Relaxed point defects in Mg3P2 (Ia-3)

Each is one defect in a periodic cell, named by the atoms that it adds and removes. Nearby atoms may have rearranged, and its site needn't be the most stable one. Unless it was free, the lattice is the bulk crystal's, which may come from another functional.

Ge in place of one P atom (GeMg48P31, charge +3), loosely relaxed in HSE06:
80
Lattice="0 0 -11.9877 0 11.9877 0 11.9877 0 0" pbc="T T T"
P 9.016 8.696 -11.956
P 5.992 11.936 -11.972
P 5.988 6.005 -11.941
P 3.013 9.278 -11.93
P 0.137 0.113 -11.822
Mg 4.525 1.653 -10.928
Mg 7.635 4.442 -10.758
Mg 1.63 7.52 -10.744
Mg 10.38 10.392 -10.671
Mg 4.943 10.139 -10.567
Mg 10.544 1.663 -10.369
Mg 1.211 4.468 -10.428
Mg 10.436 7.193 -10.36
Mg 7.279 7.614 -10.396
Mg 7.541 1.186 -10.33
Ge 1.595 1.549 -10.344
Mg 4.444 4.773 -10.325
Mg 1.639 10.594 -10.182
P 5.972 2.954 -9.294
P -0.001 8.929 -9.248
P 2.702 5.963 -8.983
P 8.715 5.965 -8.981
P 9.269 11.948 -8.965
P 0.084 2.857 -8.707
P 5.984 8.982 -8.661
Mg 7.262 4.345 -7.563
Mg 10.424 4.749 -7.589
Mg 4.428 7.186 -7.617
Mg 7.58 10.708 -7.594
Mg 1.626 1.042 -7.504
Mg 1.233 7.578 -7.529
Mg 10.752 10.283 -7.517
Mg 4.974 1.805 -7.358
Mg 10.344 1.466 -7.177
Mg 1.703 4.401 -7.212
Mg 7.648 7.496 -7.177
Mg 4.47 10.307 -7.06
P 3.013 2.616 -6.013
P 9.005 3.244 -6.02
P 0.034 5.925 -5.983
P 5.977 5.933 -6.006
P 2.984 8.656 -5.987
P 8.998 9.239 -5.961
P 11.976 11.914 -5.962
P 6.01 11.971 -5.979
Mg 7.681 1.54 -4.711
Mg 4.361 4.394 -4.737
Mg 10.369 7.507 -4.736
Mg 1.623 10.364 -4.738
Mg 1.213 1.582 -4.452
Mg 10.731 4.328 -4.436
Mg 7.556 4.732 -4.363
Mg 4.774 7.595 -4.432
Mg 7.264 10.307 -4.403
Mg 4.454 1.196 -4.307
Mg 1.566 7.203 -4.327
Mg 10.436 10.683 -4.306
P 6.009 2.961 -3.287
P 0.022 8.966 -3.233
P 3.311 5.976 -2.992
P 9.278 5.969 -2.991
P 2.712 11.927 -3.021
P 8.731 11.96 -2.951
P 0.006 2.98 -2.728
P 6.003 8.961 -2.689
Mg 1.536 4.78 -1.687
Mg 4.448 10.717 -1.666
Mg 10.439 1.282 -1.616
Mg 7.232 1.602 -1.562
Mg 4.835 4.402 -1.592
Mg 7.56 7.207 -1.619
Mg 10.728 7.615 -1.553
Mg 1.296 10.335 -1.52
Mg 1.705 1.596 -1.42
Mg 10.343 4.427 -1.242
Mg 4.364 7.534 -1.231
Mg 7.662 10.38 -1.24
P 8.947 2.698 -0.009
P 3.014 3.296 -0.046
P 0.001 5.984 -0.021

Ge in place of one P atom (GeMg48P31, charge +2, atomic moments summing to 1.4 μB), relaxed in HSE06:
80
Lattice="0 0 -11.9877 0 11.9877 0 11.9877 0 0" pbc="T T T"
P 8.988 2.703 -11.985
P 5.985 5.998 -11.981
Mg 4.515 1.685 -10.964
Mg 7.649 4.455 -10.782
Mg 1.627 7.514 -10.75
Mg 10.308 10.417 -10.754
Mg 4.886 10.169 -10.574
Mg 1.422 10.615 -10.487
Mg 10.749 1.629 -10.433
Mg 1.227 4.362 -10.435
Mg 4.423 4.78 -10.354
Mg 10.423 7.208 -10.379
Mg 7.252 7.611 -10.431
Mg 7.585 1.232 -10.347
P 5.987 2.988 -9.31
P 11.962 8.961 -9.28
P 2.697 5.986 -8.995
P 8.695 5.996 -8.996
Ge 3.323 11.986 -8.995
P 9.288 11.981 -8.994
P 11.968 3.016 -8.709
P 5.993 8.997 -8.685
Mg 7.252 4.373 -7.567
Mg 10.423 4.774 -7.608
Mg 4.423 7.202 -7.637
Mg 1.228 7.617 -7.558
Mg 10.743 10.346 -7.555
Mg 7.584 10.757 -7.635
Mg 1.438 1.36 -7.506
Mg 4.902 1.835 -7.399
Mg 10.311 1.56 -7.241
Mg 1.631 4.467 -7.234
Mg 7.651 7.53 -7.2
Mg 4.52 10.297 -7.023
P 6.012 0.037 -5.999
P 2.99 2.708 -5.985
P 8.98 3.291 -6.005
P 5.984 5.98 -6.01
P 11.986 5.997 -5.99
P 2.977 8.679 -5.988
P 8.985 9.286 -5.991
P 11.968 11.986 -5.983
Mg 10.341 7.545 -4.755
Mg 1.627 10.42 -4.754
Mg 7.657 1.586 -4.723
Mg 4.367 4.447 -4.735
Mg 1.226 1.617 -4.402
Mg 10.741 4.357 -4.44
Mg 7.551 4.762 -4.362
Mg 4.752 7.609 -4.435
Mg 7.242 10.341 -4.433
Mg 4.438 1.238 -4.315
Mg 1.535 7.221 -4.338
Mg 10.42 10.724 -4.341
P 5.994 2.998 -3.278
P 11.978 8.985 -3.292
P 2.703 -0.001 -3.003
P 3.277 5.991 -2.996
P 9.278 5.994 -3.004
P 8.687 11.981 -2.997
P 11.974 2.994 -2.714
P 5.991 8.983 -2.715
Mg 10.419 1.252 -1.651
Mg 1.532 4.759 -1.662
Mg 4.435 10.744 -1.684
Mg 7.251 1.65 -1.563
Mg 4.751 4.371 -1.563
Mg 7.548 7.214 -1.645
Mg 10.744 7.623 -1.564
Mg 1.221 10.369 -1.601
Mg 10.34 4.437 -1.252
Mg 4.368 7.534 -1.257
Mg 7.656 10.391 -1.27
Mg 1.624 1.561 -1.246
P 2.978 3.305 -0.01
P 11.984 5.984 -0.011
P 8.98 8.681 -0.008
P 2.987 9.277 -0.016
P 6.013 11.952 -0.003
P 11.967 11.982 -0.019

Ge in place of one P atom (GeMg48P31, charge +1, atomic moments summing to 0.9 μB), relaxed in HSE06:
80
Lattice="0 0 -11.9877 0 11.9877 0 11.9877 0 0" pbc="T T T"
P 8.986 2.697 -11.973
P 5.993 5.994 -11.981
P 5.997 11.935 -11.98
Mg 4.48 1.644 -10.909
Mg 7.633 4.439 -10.757
Mg 1.627 7.512 -10.763
Mg 10.337 10.417 -10.754
Mg 4.739 10.191 -10.562
Mg 1.513 10.636 -10.498
Mg 10.766 1.619 -10.434
Mg 1.236 4.361 -10.428
Mg 10.427 7.216 -10.363
Mg 7.241 7.629 -10.432
Mg 7.568 1.225 -10.34
Mg 4.435 4.766 -10.345
P 5.977 2.976 -9.287
P 11.98 8.968 -9.293
P 2.71 5.993 -8.995
P 8.689 5.999 -8.993
Ge 3.24 11.956 -8.996
P 9.293 11.982 -8.996
P 0.002 3.01 -8.7
P 5.974 9.028 -8.703
Mg 7.235 4.357 -7.559
Mg 10.427 4.771 -7.618
Mg 4.43 7.233 -7.638
Mg 1.236 7.63 -7.565
Mg 10.762 10.352 -7.563
Mg 7.574 10.772 -7.633
Mg 1.504 1.365 -7.481
Mg 4.756 1.699 -7.476
Mg 10.33 1.561 -7.244
Mg 1.645 4.475 -7.224
Mg 7.638 7.548 -7.218
Mg 4.494 10.378 -7.046
P 6.04 0.048 -5.975
P 11.975 0.011 -5.978
P 8.992 3.292 -6.002
P 5.992 5.995 -6.008
P 11.985 6.006 -5.997
P 2.987 8.701 -5.992
P 8.991 9.293 -6.004
P 2.99 2.755 -5.94
Mg 10.339 7.55 -4.763
Mg 1.63 10.435 -4.756
Mg 7.665 1.581 -4.715
Mg 4.378 4.453 -4.731
Mg 1.243 1.638 -4.395
Mg 10.752 4.361 -4.44
Mg 7.56 4.766 -4.364
Mg 1.543 7.231 -4.351
Mg 4.751 7.616 -4.439
Mg 7.247 10.353 -4.435
Mg 4.451 1.261 -4.327
Mg 10.423 10.736 -4.348
P 6.013 3.008 -3.266
P 11.973 8.984 -3.307
P 2.718 0.004 -3.003
P 3.272 5.981 -3.007
P 9.286 5.997 -3.003
P 8.698 11.978 -2.984
P 11.972 2.997 -2.704
P 6.011 8.974 -2.724
Mg 1.535 4.755 -1.653
Mg 4.433 10.713 -1.682
Mg 10.423 1.243 -1.643
Mg 4.75 4.365 -1.559
Mg 7.557 7.216 -1.64
Mg 10.753 7.624 -1.562
Mg 1.224 10.356 -1.613
Mg 7.242 1.631 -1.548
Mg 4.371 7.514 -1.282
Mg 7.649 10.397 -1.258
Mg 1.627 1.551 -1.237
Mg 10.334 4.429 -1.247
P 2.965 9.201 -0.099
P 2.984 3.298 -0.004
P 11.974 5.973 -0.005
P 8.989 8.684 -0.005
P 11.967 11.97 -0.034

Ge in place of one P atom (GeMg48P31, atomic moments summing to 0.4 μB), relaxed in HSE06:
80
Lattice="0 0 -11.9877 0 11.9877 0 11.9877 0 0" pbc="T T T"
P 9 2.712 -11.986
P 3.003 3.262 -11.976
Mg 4.483 1.559 -10.835
Mg 7.635 4.441 -10.752
Mg 1.635 7.532 -10.752
Mg 10.325 10.41 -10.746
Mg 4.739 10.357 -10.507
Mg 7.574 1.235 -10.362
Mg 10.767 1.618 -10.44
Mg 1.243 4.343 -10.426
Mg 10.422 7.211 -10.366
Mg 7.224 7.639 -10.439
Mg 1.485 10.686 -10.416
Mg 4.443 4.744 -10.344
P 6.012 2.997 -9.288
P 11.954 8.951 -9.282
Ge 3.2 0.019 -9.025
P 2.709 5.984 -8.991
P 8.689 6.008 -8.993
P 9.287 11.982 -8.992
P 11.978 2.998 -8.696
P 5.965 9.023 -8.715
Mg 7.235 4.365 -7.56
Mg 10.427 4.764 -7.633
Mg 4.428 7.245 -7.642
Mg 1.234 7.621 -7.559
Mg 7.556 10.758 -7.636
Mg 1.491 1.241 -7.528
Mg 4.741 1.658 -7.543
Mg 10.759 10.357 -7.545
Mg 10.328 1.563 -7.237
Mg 1.638 4.435 -7.231
Mg 7.62 7.559 -7.234
Mg 4.43 10.424 -7.125
P 6.024 0.031 -5.984
P 2.991 2.731 -5.961
P 8.987 3.3 -6
P 0 5.993 -5.996
P 5.985 5.996 -6.007
P 2.985 8.709 -5.994
P 8.985 9.278 -6
P 11.929 0.017 -5.933
Mg 10.344 7.545 -4.764
Mg 1.612 10.44 -4.76
Mg 7.648 1.574 -4.74
Mg 4.36 4.443 -4.742
Mg 4.445 1.258 -4.351
Mg 1.248 1.643 -4.408
Mg 10.752 4.355 -4.44
Mg 7.551 4.764 -4.367
Mg 1.547 7.231 -4.354
Mg 4.749 7.621 -4.442
Mg 7.238 10.355 -4.444
Mg 10.413 10.728 -4.338
P 6.008 3.009 -3.278
P 11.976 8.977 -3.295
P 8.702 -0.001 -3.009
P 3.277 5.985 -2.999
P 9.283 5.991 -3.005
P 2.719 11.985 -3.002
P 11.986 3 -2.703
P 6.007 8.973 -2.728
Mg 10.422 1.244 -1.654
Mg 4.448 10.724 -1.66
Mg 7.254 1.633 -1.567
Mg 4.751 4.353 -1.554
Mg 1.557 4.741 -1.632
Mg 7.551 7.219 -1.643
Mg 10.752 7.618 -1.56
Mg 1.245 10.338 -1.587
Mg 4.362 7.533 -1.26
Mg 7.662 10.413 -1.275
Mg 1.627 1.533 -1.227
Mg 10.352 4.434 -1.247
P 0.002 5.978 -0.002
P 5.991 5.991 0
P 8.988 8.682 -0.013
P 2.987 9.238 -0.049
P 6.052 11.957 -0.045
P 11.943 11.955 -0.047
